Relaxed structures: Im-3m Fe(110) on F-43m ZnSe(110)

4 cells of Fe(110) on 1 of ZnSe(110), with [1-10] along [1-10]; the film is strained by −1.1% and −1.1% in the plane and +1.3% along its normal. The learned potential PET-MAD placed the film on the substrate, for up to three pairs of terminations. DFT then relaxed up to 6 Å on each side of the interface, with the rest of the substrate held and the rest of the film rigid, and the same atoms of each slab alone.

The interface (Fe24Se10Zn10), relaxed in r2SCAN+rVV10:
44
Lattice="3.9914 0 0 0 5.6447 0 0 0 44.8" pbc="T T F"
Se 3.988 4.357 7.132
Zn 1.991 3.236 7.764
Zn 0.001 5.633 9.2
Se 1.995 1.408 9.302
Zn 1.997 2.833 11.3
Se 0.001 4.252 11.256
Zn 0 0 13.27
Se 1.996 1.411 13.27
Zn 1.996 2.822 15.265
Se 0 4.234 15.265
Zn 0 0 17.261
Se 1.996 1.411 17.261
Zn 1.996 2.822 19.257
Se 0 4.234 19.257
Zn 0.006 0.039 21.229
Se 1.999 1.43 21.267
Se 3.938 4.278 23.21
Zn 1.948 2.849 23.251
Se 1.428 1.857 25.466
Zn 0.521 4.928 25.456
Fe 3.216 1.911 27.299
Fe 1.209 3.36 27.41
Fe 1.225 0.451 27.481
Fe 3.195 4.727 27.551
Fe 3.179 0.516 29.488
Fe 1.182 1.917 29.463
Fe 3.178 3.302 29.48
Fe 1.18 4.727 29.5
Fe 1.171 0.509 31.522
Fe 3.166 1.917 31.522
Fe 1.17 3.323 31.523
Fe 3.165 4.737 31.523
Fe 3.164 0.506 33.564
Fe 1.168 1.917 33.564
Fe 3.164 3.328 33.564
Fe 1.168 4.739 33.564
Fe 1.168 0.506 35.608
Fe 3.164 1.917 35.608
Fe 1.168 3.328 35.608
Fe 3.164 4.739 35.608
Fe 3.164 0.506 37.652
Fe 1.168 1.917 37.652
Fe 3.164 3.328 37.652
Fe 1.168 4.739 37.652

The strained slab of Im-3m Fe(110) alone (Fe24), relaxed in r2SCAN+rVV10:
24
Lattice="3.9914 0 0 0 5.6447 0 0 0 24" pbc="T T F"
Fe 1.147 0.52 6.902
Fe 3.143 1.931 6.902
Fe 1.147 3.342 6.902
Fe 3.143 4.753 6.902
Fe 3.143 0.52 8.927
Fe 1.147 1.931 8.927
Fe 3.143 3.342 8.927
Fe 1.147 4.753 8.927
Fe 1.147 0.52 10.972
Fe 3.143 1.931 10.972
Fe 1.147 3.342 10.972
Fe 3.143 4.753 10.972
Fe 3.143 0.52 13.022
Fe 1.147 1.931 13.022
Fe 3.143 3.342 13.022
Fe 1.147 4.753 13.022
Fe 1.147 0.52 15.066
Fe 3.143 1.931 15.066
Fe 1.147 3.342 15.066
Fe 3.143 4.753 15.066
Fe 3.143 0.52 17.11
Fe 1.147 1.931 17.11
Fe 3.143 3.342 17.11
Fe 1.147 4.753 17.11
